Relaxed surfaces of CTi2KO2 (P63/mmc)

Miller indices refer to the conventional cell with roughly a = 3.1 Å, c = 16.8 Å. A slab's termination, or an adsorbate's site, needn't be the most stable one. Unless it was free, the lattice is the bulk crystal's, which may come from another functional.

A (0001) slab (4 C, 4 K, 8 O and 8 Ti atoms), relaxed in RPBE:
24
Lattice="3.0898 0 0 0 5.3517 0 0 0 33.0997" pbc="T T F"
K 0 5.336 7.887
O 1.545 0.874 9.803
O 0 3.589 9.847
Ti 0 1.8 10.907
Ti 1.545 4.444 10.939
C 0 0.007 12.171
C 1.545 2.672 12.164
Ti 1.545 0.897 13.378
Ti 0 3.57 13.387
O 0 1.785 14.544
O 1.545 4.459 14.549
K 0 0 16.548
K 1.545 2.676 16.552
O 0 1.783 18.551
O 1.545 4.461 18.556
Ti 1.545 0.894 19.713
Ti 0 3.573 19.721
C 1.545 2.683 20.929
C 0 5.348 20.935
Ti 0 1.768 22.161
Ti 1.545 4.476 22.192
O 1.545 0.913 23.253
O 0 3.55 23.297
K 1.545 2.66 25.213

A (0001) slab with H added as an adsorbate (8 C, 1 H, 8 K, 16 O and 16 Ti atoms), relaxed in RPBE with the first 26 atoms held:
49
Lattice="3.0898 5.3517 0 -3.0898 5.3517 0 0 0 33.0997" pbc="T T F"
K 0 5.336 6.637
K 0 10.688 6.637
O 0 3.589 8.597
O -1.545 6.226 8.553
O 1.545 6.226 8.553
O 0 8.941 8.597
Ti 0 1.8 9.657
Ti -1.545 4.444 9.689
Ti 1.545 4.444 9.689
Ti 0 7.152 9.657
C 0 0.007 10.921
C 0 5.359 10.921
C -1.545 8.024 10.914
C 1.545 8.024 10.914
Ti 0 3.57 12.137
Ti -1.545 6.249 12.128
Ti 1.545 6.249 12.128
Ti 0 8.921 12.137
O 0 1.785 13.294
O -1.545 4.459 13.299
O 1.545 4.459 13.299
O 0 7.137 13.294
K 0 0 15.298
K -1.545 2.676 15.302
K 1.545 2.676 15.302
K 0 5.352 15.298
O -0.003 1.786 17.306
O -1.544 4.456 17.307
O 1.546 4.461 17.307
O 0.004 7.137 17.307
Ti -0.002 3.571 18.468
Ti -1.544 6.248 18.474
Ti 1.545 6.251 18.468
Ti 0.003 8.923 18.469
C -0.001 0.001 19.682
C -1.545 2.678 19.685
C 1.547 2.68 19.68
C 0.002 5.354 19.682
Ti 1.545 4.458 20.905
Ti 0.011 1.777 20.963
Ti -1.543 4.47 20.968
Ti -0.01 7.127 20.96
O -0.003 3.564 22.005
O -1.548 6.252 21.955
O 1.549 6.257 22.015
O 0.005 8.921 22.016
K 1.503 8.069 24.177
K 1.518 4.522 24.262
H -0.731 4.769 25.424

A (0001) slab with H added as an adsorbate (8 C, 1 H, 8 K, 16 O and 16 Ti atoms), relaxed in RPBE with the first 26 atoms held:
49
Lattice="3.0898 5.3517 0 -3.0898 5.3517 0 0 0 33.0997" pbc="T T F"
K 0 5.336 6.637
K 0 10.688 6.637
O 0 3.589 8.597
O -1.545 6.226 8.553
O 1.545 6.226 8.553
O 0 8.941 8.597
Ti 0 1.8 9.657
Ti -1.545 4.444 9.689
Ti 1.545 4.444 9.689
Ti 0 7.152 9.657
C 0 0.007 10.921
C 0 5.359 10.921
C -1.545 8.024 10.914
C 1.545 8.024 10.914
Ti 0 3.57 12.137
Ti -1.545 6.249 12.128
Ti 1.545 6.249 12.128
Ti 0 8.921 12.137
O 0 1.785 13.294
O -1.545 4.459 13.299
O 1.545 4.459 13.299
O 0 7.137 13.294
K 0 0 15.298
K -1.545 2.676 15.302
K 1.545 2.676 15.302
K 0 5.352 15.298
O 0.003 1.785 17.305
O -1.545 4.46 17.306
O 1.545 4.457 17.306
O -0.003 7.136 17.305
Ti 0.002 3.568 18.468
Ti -1.545 6.246 18.468
Ti 1.545 6.244 18.469
Ti -0.002 8.92 18.468
C -1.545 2.678 19.678
C 1.545 2.677 19.684
C -3.089 5.35 19.68
C -0.001 5.35 19.68
Ti -1.545 4.456 20.913
Ti -0.013 1.777 20.957
Ti 1.545 4.475 20.961
Ti 0.013 7.129 20.957
O 1.545 6.251 21.946
O -0.002 3.565 22.011
O -1.545 6.25 22.017
O 0.002 8.916 22.011
K 1.545 2.718 24.13
K -1.545 4.575 24.31
H 1.545 4.919 25.333

A (0001) slab (8 C, 8 K, 16 O and 16 Ti atoms), relaxed in RPBE with the first 26 atoms held:
48
Lattice="3.0898 5.3517 0 -3.0898 5.3517 0 0 0 33.0997" pbc="T T F"
K 0 5.336 6.637
K 0 10.688 6.637
O 0 3.589 8.597
O -1.545 6.226 8.553
O 1.545 6.226 8.553
O 0 8.941 8.597
Ti 0 1.8 9.657
Ti -1.545 4.444 9.689
Ti 1.545 4.444 9.689
Ti 0 7.152 9.657
C 0 0.007 10.921
C 0 5.359 10.921
C -1.545 8.024 10.914
C 1.545 8.024 10.914
Ti 0 3.57 12.137
Ti -1.545 6.249 12.128
Ti 1.545 6.249 12.128
Ti 0 8.921 12.137
O 0 1.785 13.294
O -1.545 4.459 13.299
O 1.545 4.459 13.299
O 0 7.137 13.294
K 0 0 15.298
K -1.545 2.676 15.302
K 1.545 2.676 15.302
K 0 5.352 15.298
O -0.005 1.787 17.303
O -1.545 4.455 17.303
O 1.545 4.46 17.306
O 0.004 7.138 17.303
Ti -0.003 3.567 18.467
Ti -1.545 6.244 18.471
Ti 1.545 6.248 18.467
Ti 0.003 8.918 18.467
C 0.001 0.001 19.681
C -1.545 2.676 19.691
C 1.545 2.676 19.681
C -0.001 5.352 19.681
Ti 0.017 1.775 20.942
Ti -1.545 4.479 20.942
Ti 1.545 4.46 20.887
Ti -0.017 7.126 20.942
O 0.003 3.57 22.04
O -1.545 6.244 21.986
O 1.545 6.24 22.04
O -0.004 8.922 22.04
K -1.545 2.677 23.964
K 1.545 4.461 24.071
